Relaxed structures from a DFT study of the reaction O-H* + SiH2Cl2 → O-SiH2Cl* + HCl (first ligand exchange) on Si(100)-(2×1), with one OH and one H on each dimer, and every OH on the same side of the row

They can include metastable forms, forms that only their symmetry keeps from distorting, and reference structures, such as a clean host or a free molecule. Many lattices were held, and may come from another functional. Learned potentials proposed many of the starting structures, and made any amorphous part.

A slab (1 Cl, 25 H, 4 O and 57 Si atoms), relaxed in r2SCAN+rVV10 with the first 32 atoms held:
87
Lattice="10.8715 0 0 0 10.8715 0 0 0 27.5" pbc="T T F"
H 0.806 0.806 6.006
H 6.239 0.804 6
H 1.912 1.912 6.006
H 7.35 1.914 6
H 3.524 3.524 6.006
H 8.957 3.522 6
H 4.63 4.63 6.006
H 10.068 4.632 6
H 0.804 6.239 6
H 6.242 6.242 6.006
H 7.348 7.348 6.006
H 1.914 7.35 6
H 3.522 8.957 6
H 8.959 8.959 6.006
H 4.632 10.068 6
H 10.066 10.066 6.006
Si 0 0 6.928
Si 5.436 0 6.928
Si 2.718 2.718 6.928
Si 8.154 2.718 6.928
Si 0 5.436 6.928
Si 5.436 5.436 6.928
Si 2.718 8.154 6.928
Si 8.154 8.154 6.928
Si 4.077 1.359 8.287
Si 9.513 1.359 8.287
Si 1.359 4.077 8.287
Si 6.795 4.077 8.287
Si 4.077 6.795 8.287
Si 9.513 6.795 8.287
Si 1.359 9.513 8.287
Si 6.795 9.513 8.287
Si 8.13 0.024 9.64
Si 5.455 2.701 9.643
Si 10.849 2.741 9.643
Si 8.176 5.412 9.642
Si 2.695 5.459 9.642
Si 0.027 8.129 9.64
Si 5.413 8.177 9.642
Si 2.738 10.849 9.643
Si 1.359 1.361 10.921
Si 4.075 4.083 10.925
Si 6.793 6.791 10.916
Si 9.514 9.512 10.908
Si 6.794 1.364 11.072
Si 9.514 4.078 11.079
Si 1.361 6.793 11.08
Si 4.073 9.51 11.077
Si 2.725 2.713 12.24
Si 5.438 5.439 12.247
Si 8.171 8.139 12.22
Si 0.004 10.86 12.232
Si 8.153 2.718 12.474
Si 0.006 5.43 12.478
Si 2.723 8.145 12.482
Si 5.441 10.869 12.463
Si 9.578 1.277 13.714
Si 4.019 1.425 13.72
Si 1.442 4.008 13.728
Si 6.728 4.148 13.726
Si 4.153 6.728 13.747
Si 9.448 6.86 13.722
Si 6.877 9.434 13.684
Si 1.287 9.573 13.719
Si 2.227 0.487 14.922
Si 0.513 2.195 14.912
Si 4.936 3.22 14.938
Si 7.651 5.945 14.935
Si 5.95 7.67 14.948
Si 10.373 8.649 14.944
Si 8.658 10.344 14.935
Si 3.227 4.942 14.973
H 2.581 0.123 16.327
H 5.321 2.835 16.332
H 8.024 5.579 16.335
H 10.737 8.287 16.345
O 0.059 2.605 16.466
O 2.835 5.462 16.49
O 5.505 8.136 16.476
O 8.234 10.678 16.519
H 7.654 0.566 16.641
H 6.155 8.668 16.948
H 2.597 4.783 17.136
Si 0.415 2.164 17.981
H 0.401 0.699 18.151
Cl 2.341 2.782 18.429
H 10.38 2.863 18.905

A slab (2 Cl, 26 H, 4 O and 57 Si atoms), relaxed in r2SCAN+rVV10 with the first 32 atoms held:
89
Lattice="10.8715 0 0 0 10.8715 0 0 0 27.5" pbc="T T F"
H 0.806 0.806 6.006
H 6.239 0.804 6
H 1.912 1.912 6.006
H 7.35 1.914 6
H 3.524 3.524 6.006
H 8.957 3.522 6
H 4.63 4.63 6.006
H 10.068 4.632 6
H 0.804 6.239 6
H 6.242 6.242 6.006
H 7.348 7.348 6.006
H 1.914 7.35 6
H 3.522 8.957 6
H 8.959 8.959 6.006
H 4.632 10.068 6
H 10.066 10.066 6.006
Si 0 0 6.928
Si 5.436 0 6.928
Si 2.718 2.718 6.928
Si 8.154 2.718 6.928
Si 0 5.436 6.928
Si 5.436 5.436 6.928
Si 2.718 8.154 6.928
Si 8.154 8.154 6.928
Si 4.077 1.359 8.287
Si 9.513 1.359 8.287
Si 1.359 4.077 8.287
Si 6.795 4.077 8.287
Si 4.077 6.795 8.287
Si 9.513 6.795 8.287
Si 1.359 9.513 8.287
Si 6.795 9.513 8.287
Si 8.133 0.023 9.64
Si 5.456 2.704 9.644
Si 10.849 2.742 9.642
Si 8.177 5.409 9.642
Si 2.693 5.46 9.642
Si 0.027 8.132 9.643
Si 5.414 8.174 9.639
Si 2.733 10.851 9.644
Si 1.352 1.363 10.925
Si 4.074 4.087 10.923
Si 6.791 6.786 10.912
Si 9.518 9.515 10.915
Si 6.803 1.368 11.07
Si 9.52 4.076 11.081
Si 1.359 6.791 11.084
Si 4.069 9.505 11.07
Si 10.864 0.004 12.25
Si 2.726 2.713 12.238
Si 5.43 5.444 12.248
Si 8.181 8.122 12.211
Si 5.441 10.868 12.438
Si 8.165 2.72 12.481
Si 0.007 5.428 12.49
Si 2.724 8.14 12.482
Si 6.869 9.423 13.641
Si 4.031 1.42 13.701
Si 1.456 4.011 13.739
Si 6.733 4.154 13.712
Si 9.444 6.852 13.739
Si 1.286 9.572 13.712
Si 9.569 1.283 13.762
Si 4.144 6.722 13.762
Si 2.255 0.472 14.911
Si 0.55 2.184 14.919
Si 4.972 3.191 14.926
Si 7.625 5.953 14.937
Si 5.943 7.692 14.938
Si 10.361 8.665 14.926
Si 8.61 10.326 14.924
Si 3.272 4.888 14.988
H 2.629 0.114 16.313
H 5.342 2.806 16.319
H 7.949 5.57 16.34
H 10.723 8.34 16.334
O 7.968 10.581 16.443
O 0.177 2.622 16.522
O 5.534 8.221 16.454
O 2.979 5.147 16.592
H 10.784 4.354 16.833
H 2.154 5.593 16.833
H 6.106 8.918 16.801
H 8.604 10.822 17.131
Cl 10.769 5.608 17.212
Si 0.592 2.021 17.988
Cl 10.808 0.07 18.134
H 2.052 1.995 18.175
H 10.752 2.81 19.004

A slab (2 Cl, 26 H, 4 O and 57 Si atoms), relaxed in r2SCAN+rVV10 with the first 32 atoms held:
89
Lattice="10.8715 0 0 0 10.8715 0 0 0 27.5" pbc="T T F"
H 0.806 0.806 6.006
H 6.239 0.804 6
H 1.912 1.912 6.006
H 7.35 1.914 6
H 3.524 3.524 6.006
H 8.957 3.522 6
H 4.63 4.63 6.006
H 10.068 4.632 6
H 0.804 6.239 6
H 6.242 6.242 6.006
H 7.348 7.348 6.006
H 1.914 7.35 6
H 3.522 8.957 6
H 8.959 8.959 6.006
H 4.632 10.068 6
H 10.066 10.066 6.006
Si 0 0 6.928
Si 5.436 0 6.928
Si 2.718 2.718 6.928
Si 8.154 2.718 6.928
Si 0 5.436 6.928
Si 5.436 5.436 6.928
Si 2.718 8.154 6.928
Si 8.154 8.154 6.928
Si 4.077 1.359 8.287
Si 9.513 1.359 8.287
Si 1.359 4.077 8.287
Si 6.795 4.077 8.287
Si 4.077 6.795 8.287
Si 9.513 6.795 8.287
Si 1.359 9.513 8.287
Si 6.795 9.513 8.287
Si 8.137 0.023 9.646
Si 5.471 2.7 9.64
Si 10.846 2.739 9.642
Si 8.166 5.408 9.641
Si 2.694 5.464 9.642
Si 0.025 8.146 9.647
Si 5.41 8.175 9.643
Si 2.733 10.838 9.637
Si 1.34 1.334 10.911
Si 4.093 4.09 10.905
Si 6.782 6.784 10.919
Si 9.523 9.529 10.937
Si 6.811 1.367 11.08
Si 9.501 4.07 11.074
Si 1.363 6.808 11.078
Si 4.067 9.506 11.077
Si 2.766 2.662 12.162
Si 8.185 8.115 12.207
Si 10.857 0.026 12.303
Si 5.42 5.446 12.271
Si 10.86 5.442 12.441
Si 5.448 10.863 12.442
Si 8.163 2.719 12.509
Si 2.71 8.162 12.504
Si 1.454 3.969 13.562
Si 6.876 9.411 13.632
Si 4.032 1.415 13.698
Si 6.726 4.16 13.736
Si 9.454 6.854 13.734
Si 9.554 1.301 13.846
Si 4.134 6.745 13.79
Si 1.277 9.589 13.765
Si 0.606 2.223 14.895
Si 4.933 3.212 14.924
Si 3.175 4.869 14.866
Si 2.271 0.495 14.954
Si 7.652 5.948 14.952
Si 5.964 7.689 14.954
Si 10.354 8.648 14.969
Si 8.584 10.304 14.968
H 2.679 0.177 16.349
H 5.256 2.846 16.335
O 2.354 5.023 16.337
H 8.021 5.576 16.348
H 10.711 8.248 16.359
O 7.844 10.502 16.443
O 0.5 3.108 16.451
H 1.075 3.94 16.475
O 5.569 8.223 16.469
H 6.146 8.928 16.799
H 2.728 5.491 17.091
H 8.47 10.822 17.118
Cl 10.587 0.597 17.389
H 8.969 2.796 17.658
Si 10.41 2.903 17.915
Cl 10.466 5.034 18.257
H 0.235 2.546 19.152

A slab (2 Cl, 26 H, 4 O and 57 Si atoms), relaxed in r2SCAN+rVV10 with the first 32 atoms held:
89
Lattice="10.8715 0 0 0 10.8715 0 0 0 27.5" pbc="T T F"
H 0.806 0.806 6.006
H 6.239 0.804 6
H 1.912 1.912 6.006
H 7.35 1.914 6
H 3.524 3.524 6.006
H 8.957 3.522 6
H 4.63 4.63 6.006
H 10.068 4.632 6
H 0.804 6.239 6
H 6.242 6.242 6.006
H 7.348 7.348 6.006
H 1.914 7.35 6
H 3.522 8.957 6
H 8.959 8.959 6.006
H 4.632 10.068 6
H 10.066 10.066 6.006
Si 0 0 6.928
Si 5.436 0 6.928
Si 2.718 2.718 6.928
Si 8.154 2.718 6.928
Si 0 5.436 6.928
Si 5.436 5.436 6.928
Si 2.718 8.154 6.928
Si 8.154 8.154 6.928
Si 4.077 1.359 8.287
Si 9.513 1.359 8.287
Si 1.359 4.077 8.287
Si 6.795 4.077 8.287
Si 4.077 6.795 8.287
Si 9.513 6.795 8.287
Si 1.359 9.513 8.287
Si 6.795 9.513 8.287
Si 8.137 0.023 9.646
Si 5.471 2.7 9.639
Si 10.846 2.739 9.642
Si 8.166 5.409 9.641
Si 2.694 5.464 9.642
Si 0.024 8.146 9.647
Si 5.41 8.175 9.644
Si 2.733 10.838 9.638
Si 1.34 1.334 10.911
Si 4.093 4.09 10.904
Si 6.782 6.785 10.92
Si 9.522 9.53 10.937
Si 6.811 1.368 11.08
Si 9.501 4.071 11.074
Si 1.362 6.809 11.078
Si 4.066 9.507 11.077
Si 2.768 2.662 12.162
Si 8.186 8.115 12.208
Si 10.857 0.026 12.302
Si 5.418 5.446 12.27
Si 10.86 5.442 12.443
Si 5.448 10.864 12.442
Si 8.163 2.72 12.507
Si 2.709 8.163 12.504
Si 1.456 3.969 13.561
Si 6.876 9.412 13.631
Si 4.033 1.414 13.7
Si 6.725 4.161 13.734
Si 9.454 6.854 13.737
Si 9.553 1.302 13.844
Si 4.132 6.745 13.789
Si 1.276 9.589 13.766
Si 0.605 2.224 14.892
Si 4.936 3.212 14.924
Si 3.177 4.868 14.866
Si 2.27 0.495 14.955
Si 7.648 5.95 14.95
Si 5.962 7.69 14.951
Si 10.352 8.65 14.971
Si 8.583 10.306 14.968
H 5.262 2.85 16.336
O 2.357 5.015 16.339
H 8.009 5.579 16.348
H 2.675 0.179 16.35
O 0.499 3.108 16.448
H 10.711 8.255 16.363
O 7.843 10.509 16.441
H 1.08 3.936 16.477
O 5.565 8.221 16.468
H 6.142 8.925 16.8
H 2.714 5.514 17.082
H 8.47 10.835 17.114
Cl 10.579 0.604 17.4
H 8.937 2.804 17.581
Si 10.369 2.918 17.886
Cl 10.417 5.053 18.208
H 0.153 2.581 19.15

A slab (2 Cl, 26 H, 4 O and 57 Si atoms), relaxed in r2SCAN+rVV10 with the first 32 atoms held:
89
Lattice="10.8715 0 0 0 10.8715 0 0 0 27.5" pbc="T T F"
H 0.806 0.806 6.006
H 6.239 0.804 6
H 1.912 1.912 6.006
H 7.35 1.914 6
H 3.524 3.524 6.006
H 8.957 3.522 6
H 4.63 4.63 6.006
H 10.068 4.632 6
H 0.804 6.239 6
H 6.242 6.242 6.006
H 7.348 7.348 6.006
H 1.914 7.35 6
H 3.522 8.957 6
H 8.959 8.959 6.006
H 4.632 10.068 6
H 10.066 10.066 6.006
Si 0 0 6.928
Si 5.436 0 6.928
Si 2.718 2.718 6.928
Si 8.154 2.718 6.928
Si 0 5.436 6.928
Si 5.436 5.436 6.928
Si 2.718 8.154 6.928
Si 8.154 8.154 6.928
Si 4.077 1.359 8.287
Si 9.513 1.359 8.287
Si 1.359 4.077 8.287
Si 6.795 4.077 8.287
Si 4.077 6.795 8.287
Si 9.513 6.795 8.287
Si 1.359 9.513 8.287
Si 6.795 9.513 8.287
Si 8.133 0.025 9.642
Si 5.463 2.7 9.641
Si 10.848 2.74 9.644
Si 8.173 5.409 9.642
Si 2.695 5.459 9.641
Si 0.024 8.137 9.642
Si 5.412 8.176 9.642
Si 2.734 10.848 9.643
Si 1.348 1.352 10.924
Si 4.081 4.081 10.915
Si 6.788 6.787 10.916
Si 9.518 9.522 10.92
Si 6.804 1.369 11.076
Si 9.509 4.073 11.08
Si 1.359 6.798 11.074
Si 4.071 9.51 11.075
Si 2.74 2.696 12.216
Si 8.175 8.13 12.212
Si 10.863 0.004 12.268
Si 5.433 5.434 12.252
Si 5.443 0.002 12.451
Si 8.164 2.714 12.496
Si 0.003 5.433 12.466
Si 2.717 8.149 12.48
Si 4.022 1.418 13.715
Si 1.442 3.989 13.673
Si 6.728 4.147 13.732
Si 4.137 6.725 13.746
Si 9.452 6.86 13.723
Si 6.874 9.429 13.656
Si 1.29 9.576 13.731
Si 9.579 1.291 13.786
Si 2.235 0.491 14.93
Si 0.549 2.219 14.944
Si 4.934 3.215 14.933
Si 3.199 4.906 14.933
Si 7.634 5.965 14.918
Si 5.937 7.684 14.927
Si 10.367 8.653 14.943
Si 8.618 10.33 14.945
H 2.604 0.139 16.334
H 5.289 2.845 16.338
H 7.974 5.646 16.336
H 10.725 8.274 16.343
O 7.953 10.586 16.449
O 0.179 2.678 16.5
H 8.403 3.091 16.543
O 2.596 5.211 16.459
O 5.499 8.14 16.464
H 0.718 3.393 16.862
H 6.054 8.829 16.851
H 3.133 5.76 17.04
H 8.471 0.176 17.123
Si 8.422 3.348 17.991
H 7.11 3.776 18.507
Cl 9.778 4.786 18.506
Cl 8.91 1.599 18.959

A slab (1 Cl, 25 H, 4 O and 57 Si atoms), relaxed in r2SCAN+rVV10 with the first 32 atoms held:
87
Lattice="10.8715 0 0 0 10.8715 0 0 0 27.5" pbc="T T F"
H 0.806 0.806 6.006
H 6.239 0.804 6
H 1.912 1.912 6.006
H 7.35 1.914 6
H 3.524 3.524 6.006
H 8.957 3.522 6
H 4.63 4.63 6.006
H 10.068 4.632 6
H 0.804 6.239 6
H 6.242 6.242 6.006
H 7.348 7.348 6.006
H 1.914 7.35 6
H 3.522 8.957 6
H 8.959 8.959 6.006
H 4.632 10.068 6
H 10.066 10.066 6.006
Si 0 0 6.928
Si 5.436 0 6.928
Si 2.718 2.718 6.928
Si 8.154 2.718 6.928
Si 0 5.436 6.928
Si 5.436 5.436 6.928
Si 2.718 8.154 6.928
Si 8.154 8.154 6.928
Si 4.077 1.359 8.287
Si 9.513 1.359 8.287
Si 1.359 4.077 8.287
Si 6.795 4.077 8.287
Si 4.077 6.795 8.287
Si 9.513 6.795 8.287
Si 1.359 9.513 8.287
Si 6.795 9.513 8.287
Si 8.13 0.024 9.642
Si 5.458 2.698 9.641
Si 10.849 2.74 9.643
Si 8.178 5.41 9.64
Si 2.695 5.459 9.642
Si 0.024 8.132 9.641
Si 5.413 8.177 9.641
Si 2.736 10.852 9.644
Si 1.354 1.36 10.926
Si 4.077 4.079 10.917
Si 6.795 6.791 10.911
Si 9.513 9.514 10.915
Si 6.796 1.363 11.076
Si 9.513 4.073 11.08
Si 1.36 6.796 11.077
Si 4.075 9.514 11.075
Si 2.729 2.712 12.237
Si 5.447 5.428 12.234
Si 8.167 8.137 12.223
Si 10.869 10.864 12.245
Si 5.438 0 12.467
Si 8.157 2.712 12.481
Si 0.004 5.432 12.472
Si 2.723 8.15 12.474
Si 9.569 1.271 13.74
Si 4.017 1.428 13.725
Si 1.438 4.008 13.717
Si 6.729 4.144 13.726
Si 4.153 6.716 13.715
Si 9.448 6.857 13.719
Si 6.869 9.429 13.688
Si 1.291 9.575 13.723
Si 2.224 0.495 14.929
Si 0.511 2.207 14.916
Si 4.938 3.222 14.941
Si 7.652 5.942 14.933
Si 5.938 7.655 14.931
Si 10.375 8.645 14.935
Si 8.636 10.328 14.95
Si 3.22 4.932 14.95
H 2.583 0.138 16.335
H 5.311 2.847 16.338
H 8.019 5.581 16.335
H 10.741 8.272 16.334
O 0.074 2.668 16.456
O 2.721 5.346 16.481
O 5.436 8.078 16.461
O 8.049 10.623 16.478
H 3.288 5.97 16.948
H 5.991 8.728 16.908
H 8.702 0.033 17.134
Si 0.45 2.33 17.989
H 1.904 2.355 18.231
Cl 10.712 0.387 18.405
H 10.564 3.219 18.883
